Relaxed structures from a DFT study of the reaction SiH4(g) → SiH3* + H* (dissociative adsorption) at the two atoms of one dimer (bare Si and bare Si) on clean Si(001)-2×1, with one Sb atom just under the site

They can include metastable forms and reference structures, such as a clean host or a free molecule. Learned potentials proposed many of the starting structures, and made any amorphous part.

A slab (H36SbSi112, net moment 1 μB), relaxed in r2SCAN+rVV10 with the first 64 atoms held:
149
Lattice="15.3748 0 0 0 15.3748 0 0 0 25" pbc="T T F"
H 1.922 0.789 6
H 5.766 0.789 6
H 9.609 0.789 6
H 13.453 0.789 6
H 1.922 3.055 6
H 5.766 3.055 6
H 9.609 3.055 6
H 13.453 3.055 6
H 1.922 4.633 6
H 5.766 4.633 6
H 9.609 4.633 6
H 13.453 4.633 6
H 1.922 6.899 6
H 5.766 6.899 6
H 9.609 6.899 6
H 13.453 6.899 6
H 1.922 8.476 6
H 5.766 8.476 6
H 9.609 8.476 6
H 13.453 8.476 6
H 1.922 10.742 6
H 5.766 10.742 6
H 9.609 10.742 6
H 13.453 10.742 6
H 1.922 12.32 6
H 5.766 12.32 6
H 9.609 12.32 6
H 13.453 12.32 6
H 1.922 14.586 6
H 5.766 14.586 6
H 9.609 14.586 6
H 13.453 14.586 6
Si 1.922 1.922 6.968
Si 5.766 1.922 6.968
Si 9.609 1.922 6.968
Si 13.453 1.922 6.968
Si 1.922 5.766 6.968
Si 5.766 5.766 6.968
Si 9.609 5.766 6.968
Si 13.453 5.766 6.968
Si 1.922 9.609 6.968
Si 5.766 9.609 6.968
Si 9.609 9.609 6.968
Si 13.453 9.609 6.968
Si 1.922 13.453 6.968
Si 5.766 13.453 6.968
Si 9.609 13.453 6.968
Si 13.453 13.453 6.968
Si 0 1.922 8.327
Si 3.844 1.922 8.327
Si 7.687 1.922 8.327
Si 11.531 1.922 8.327
Si 0 5.766 8.327
Si 3.844 5.766 8.327
Si 7.687 5.766 8.327
Si 11.531 5.766 8.327
Si 0 9.609 8.327
Si 3.844 9.609 8.327
Si 7.687 9.609 8.327
Si 11.531 9.609 8.327
Si 0 13.453 8.327
Si 3.844 13.453 8.327
Si 7.687 13.453 8.327
Si 11.531 13.453 8.327
Si 3.862 0.001 9.689
Si 7.626 0.001 9.682
Si 11.552 0.001 9.682
Si 15.315 -0.001 9.678
Si 3.883 3.839 9.681
Si 7.667 3.844 9.685
Si 11.582 3.841 9.685
Si 15.345 3.842 9.684
Si 3.862 7.691 9.675
Si 7.633 7.684 9.682
Si 11.558 7.69 9.679
Si 15.316 7.688 9.681
Si 3.906 11.529 9.692
Si 7.677 11.532 9.691
Si 11.588 11.532 9.683
Si 15.361 11.533 9.686
Si 1.89 0 10.943
Si 9.583 -0.001 10.936
Si 1.901 7.694 10.933
Si 9.593 7.712 10.934
Si 1.931 3.843 10.953
Si 9.626 3.841 10.958
Si 1.949 11.53 10.957
Si 9.64 11.521 10.958
Si 5.779 3.813 11.125
Si 13.467 3.843 11.141
Si 5.738 7.715 11.13
Si 13.434 7.691 11.141
Si 13.479 11.535 11.131
Si 5.743 15.369 11.146
Si 13.433 15.369 11.135
Si 5.8 11.522 11.15
Si 9.719 5.786 12.228
Si 1.918 1.918 12.274
Si 9.618 1.912 12.278
Si 1.918 5.778 12.254
Si 1.961 9.6 12.27
Si 9.644 9.608 12.292
Si 1.926 13.458 12.277
Si 9.617 13.459 12.267
Si 13.464 1.912 12.541
Si 5.613 5.756 12.465
Si 13.42 5.764 12.548
Si 13.432 9.621 12.538
Si 13.463 13.453 12.546
Si 5.769 1.912 12.567
Si 5.795 9.61 12.581
Si 5.78 13.448 12.555
Si 0.103 9.568 13.744
Si 7.804 1.739 13.822
Si 0.104 1.797 13.816
Si 3.734 2.015 13.807
Si 11.447 2.002 13.801
Si 3.67 5.692 13.805
Si 0.088 5.806 13.751
Si 11.412 5.751 13.833
Si 7.838 9.499 13.83
Si 3.745 9.673 13.799
Si 11.422 9.652 13.807
Si 11.44 13.344 13.8
Si 3.75 13.355 13.807
Si 7.811 13.546 13.805
Si 0.109 13.568 13.813
Sb 7.763 5.9 13.925
Si 1.015 3.811 14.531
Si 8.722 11.529 14.511
Si 1.029 11.557 14.53
Si 2.848 15.368 14.546
Si 10.549 15.357 14.549
Si 8.815 3.669 14.609
Si 3.145 7.692 14.905
Si 0.758 7.689 15.018
Si 10.834 7.721 15.026
Si 3.226 3.843 15.24
Si 11.024 3.847 15.24
Si 3.241 11.519 15.223
Si 10.933 11.513 15.22
Si 8.324 15.326 15.294
Si 0.624 15.369 15.282
Si 8.423 7.886 15.523
H 11.539 7.7 16.346
Si 15.163 7.677 17.16
H 14.266 6.5 17.284
H 14.367 8.917 17.35
H 0.838 7.603 18.207

A slab (H36SbSi112, net moment 1 μB), relaxed in r2SCAN+rVV10 with the first 64 atoms held:
149
Lattice="15.3748 0 0 0 15.3748 0 0 0 25" pbc="T T F"
H 1.922 0.789 6
H 5.766 0.789 6
H 9.609 0.789 6
H 13.453 0.789 6
H 1.922 3.055 6
H 5.766 3.055 6
H 9.609 3.055 6
H 13.453 3.055 6
H 1.922 4.633 6
H 5.766 4.633 6
H 9.609 4.633 6
H 13.453 4.633 6
H 1.922 6.899 6
H 5.766 6.899 6
H 9.609 6.899 6
H 13.453 6.899 6
H 1.922 8.476 6
H 5.766 8.476 6
H 9.609 8.476 6
H 13.453 8.476 6
H 1.922 10.742 6
H 5.766 10.742 6
H 9.609 10.742 6
H 13.453 10.742 6
H 1.922 12.32 6
H 5.766 12.32 6
H 9.609 12.32 6
H 13.453 12.32 6
H 1.922 14.586 6
H 5.766 14.586 6
H 9.609 14.586 6
H 13.453 14.586 6
Si 1.922 1.922 6.968
Si 5.766 1.922 6.968
Si 9.609 1.922 6.968
Si 13.453 1.922 6.968
Si 1.922 5.766 6.968
Si 5.766 5.766 6.968
Si 9.609 5.766 6.968
Si 13.453 5.766 6.968
Si 1.922 9.609 6.968
Si 5.766 9.609 6.968
Si 9.609 9.609 6.968
Si 13.453 9.609 6.968
Si 1.922 13.453 6.968
Si 5.766 13.453 6.968
Si 9.609 13.453 6.968
Si 13.453 13.453 6.968
Si 0 1.922 8.327
Si 3.844 1.922 8.327
Si 7.687 1.922 8.327
Si 11.531 1.922 8.327
Si 0 5.766 8.327
Si 3.844 5.766 8.327
Si 7.687 5.766 8.327
Si 11.531 5.766 8.327
Si 0 9.609 8.327
Si 3.844 9.609 8.327
Si 7.687 9.609 8.327
Si 11.531 9.609 8.327
Si 0 13.453 8.327
Si 3.844 13.453 8.327
Si 7.687 13.453 8.327
Si 11.531 13.453 8.327
Si 3.861 0.001 9.689
Si 7.627 0.001 9.682
Si 11.552 0.001 9.683
Si 15.315 -0.001 9.678
Si 3.883 3.839 9.682
Si 7.667 3.844 9.686
Si 11.582 3.841 9.685
Si 15.345 3.842 9.684
Si 3.863 7.691 9.675
Si 7.633 7.684 9.683
Si 11.559 7.69 9.679
Si 15.317 7.688 9.681
Si 3.906 11.529 9.692
Si 7.677 11.532 9.691
Si 11.588 11.533 9.683
Si 15.361 11.533 9.685
Si 1.89 -0.001 10.943
Si 9.583 0 10.936
Si 1.901 7.693 10.933
Si 9.594 7.713 10.934
Si 1.93 3.844 10.953
Si 9.626 3.842 10.958
Si 1.949 11.529 10.956
Si 9.64 11.521 10.958
Si 5.779 3.814 11.125
Si 13.467 3.843 11.141
Si 5.738 7.715 11.131
Si 13.434 7.691 11.141
Si 13.479 11.535 11.13
Si 5.743 15.369 11.146
Si 13.433 15.369 11.135
Si 5.8 11.521 11.15
Si 9.72 5.787 12.228
Si 1.919 1.919 12.273
Si 9.618 1.913 12.278
Si 1.921 5.778 12.254
Si 1.963 9.599 12.269
Si 9.644 9.609 12.292
Si 1.925 13.456 12.277
Si 9.616 13.459 12.267
Si 13.464 1.913 12.541
Si 5.613 5.756 12.466
Si 13.42 5.764 12.548
Si 13.432 9.622 12.536
Si 13.462 13.452 12.546
Si 5.77 1.912 12.566
Si 5.796 9.61 12.582
Si 5.78 13.447 12.555
Si 0.104 9.568 13.741
Si 7.803 1.739 13.823
Si 0.104 1.797 13.816
Si 3.734 2.015 13.807
Si 11.447 2.003 13.802
Si 3.67 5.694 13.807
Si 0.089 5.806 13.75
Si 11.413 5.752 13.834
Si 7.839 9.498 13.831
Si 3.745 9.671 13.8
Si 11.423 9.652 13.807
Si 11.439 13.345 13.8
Si 3.75 13.353 13.806
Si 7.811 13.544 13.804
Si 0.109 13.567 13.814
Sb 7.764 5.901 13.925
Si 1.017 3.811 14.529
Si 8.723 11.528 14.511
Si 1.029 11.555 14.53
Si 2.849 15.367 14.545
Si 10.547 15.357 14.546
Si 8.816 3.67 14.609
Si 3.144 7.693 14.91
Si 0.757 7.689 15.016
Si 10.836 7.722 15.027
Si 3.228 3.843 15.241
Si 11.025 3.848 15.241
Si 3.241 11.518 15.224
Si 10.935 11.514 15.22
Si 8.323 15.326 15.293
Si 0.626 15.369 15.28
Si 8.425 7.886 15.524
H 11.535 7.703 16.349
H 14.169 6.568 17.235
Si 15.145 7.686 17.151
H 14.431 8.972 17.363
H 0.8 7.514 18.206

A slab (H36SbSi112, net moment 1 μB), relaxed in r2SCAN+rVV10 with the first 64 atoms held:
149
Lattice="15.3748 0 0 0 15.3748 0 0 0 25" pbc="T T F"
H 1.922 0.789 6
H 5.766 0.789 6
H 9.609 0.789 6
H 13.453 0.789 6
H 1.922 3.055 6
H 5.766 3.055 6
H 9.609 3.055 6
H 13.453 3.055 6
H 1.922 4.633 6
H 5.766 4.633 6
H 9.609 4.633 6
H 13.453 4.633 6
H 1.922 6.899 6
H 5.766 6.899 6
H 9.609 6.899 6
H 13.453 6.899 6
H 1.922 8.476 6
H 5.766 8.476 6
H 9.609 8.476 6
H 13.453 8.476 6
H 1.922 10.742 6
H 5.766 10.742 6
H 9.609 10.742 6
H 13.453 10.742 6
H 1.922 12.32 6
H 5.766 12.32 6
H 9.609 12.32 6
H 13.453 12.32 6
H 1.922 14.586 6
H 5.766 14.586 6
H 9.609 14.586 6
H 13.453 14.586 6
Si 1.922 1.922 6.968
Si 5.766 1.922 6.968
Si 9.609 1.922 6.968
Si 13.453 1.922 6.968
Si 1.922 5.766 6.968
Si 5.766 5.766 6.968
Si 9.609 5.766 6.968
Si 13.453 5.766 6.968
Si 1.922 9.609 6.968
Si 5.766 9.609 6.968
Si 9.609 9.609 6.968
Si 13.453 9.609 6.968
Si 1.922 13.453 6.968
Si 5.766 13.453 6.968
Si 9.609 13.453 6.968
Si 13.453 13.453 6.968
Si 0 1.922 8.327
Si 3.844 1.922 8.327
Si 7.687 1.922 8.327
Si 11.531 1.922 8.327
Si 0 5.766 8.327
Si 3.844 5.766 8.327
Si 7.687 5.766 8.327
Si 11.531 5.766 8.327
Si 0 9.609 8.327
Si 3.844 9.609 8.327
Si 7.687 9.609 8.327
Si 11.531 9.609 8.327
Si 0 13.453 8.327
Si 3.844 13.453 8.327
Si 7.687 13.453 8.327
Si 11.531 13.453 8.327
Si 3.863 0 9.689
Si 7.633 0.001 9.689
Si 11.548 0 9.684
Si 15.315 0 9.679
Si 3.887 3.838 9.674
Si 7.668 3.844 9.684
Si 11.58 3.844 9.691
Si 15.345 3.844 9.681
Si 3.851 7.692 9.679
Si 7.638 7.684 9.687
Si 11.558 7.689 9.679
Si 15.313 7.689 9.679
Si 3.913 11.53 9.684
Si 7.678 11.531 9.688
Si 11.591 11.53 9.686
Si 15.366 11.532 9.683
Si 1.892 0 10.942
Si 1.935 3.841 10.939
Si 1.888 7.695 10.944
Si 9.599 7.704 10.945
Si 1.959 11.533 10.943
Si 9.622 3.826 10.966
Si 9.64 11.53 10.957
Si 9.588 15.369 10.953
Si 5.778 3.805 11.118
Si 13.472 3.849 11.145
Si 5.732 7.715 11.125
Si 13.431 7.692 11.139
Si 5.802 11.529 11.144
Si 13.489 11.536 11.132
Si 5.742 15.369 11.147
Si 13.429 15.372 11.132
Si 9.7 5.777 12.237
Si 1.913 1.923 12.267
Si 9.614 1.908 12.294
Si 1.884 5.766 12.256
Si 1.933 9.614 12.275
Si 9.633 9.61 12.285
Si 1.929 13.454 12.27
Si 9.619 13.451 12.279
Si 5.597 5.75 12.449
Si 13.458 1.916 12.536
Si 13.472 9.617 12.536
Si 13.461 13.456 12.54
Si 5.759 1.912 12.567
Si 13.451 5.776 12.551
Si 5.785 9.615 12.567
Si 5.774 13.448 12.557
Si 7.791 1.73 13.816
Si 0.098 1.813 13.802
Si 3.721 2.031 13.804
Si 11.446 2.007 13.802
Si 3.67 5.647 13.801
Si 11.438 5.69 13.821
Si 0.093 5.878 13.808
Si 0.113 9.512 13.803
Si 7.826 9.528 13.811
Si 3.753 9.73 13.808
Si 11.459 9.733 13.786
Si 3.743 13.352 13.807
Si 11.443 13.35 13.797
Si 7.804 13.546 13.803
Si 0.109 13.562 13.798
Sb 7.738 5.86 13.921
Si 2.839 0 14.535
Si 0.971 3.844 14.537
Si 2.859 7.706 14.524
Si 0.994 11.538 14.537
Si 8.712 11.545 14.509
Si 10.562 15.362 14.531
Si 8.799 3.642 14.603
Si 10.615 7.736 14.575
Si 10.926 11.536 15.249
Si 0.616 -0.001 15.264
Si 3.194 3.838 15.276
Si 11.008 3.831 15.28
Si 0.645 7.695 15.251
Si 3.217 11.54 15.267
Si 8.343 15.324 15.284
Si 8.42 7.888 15.469
H 13.419 5.961 16.35
H 12.983 8.341 16.505
Si 12.924 7.047 17.232
H 11.509 6.759 17.585
H 13.749 7.125 18.46
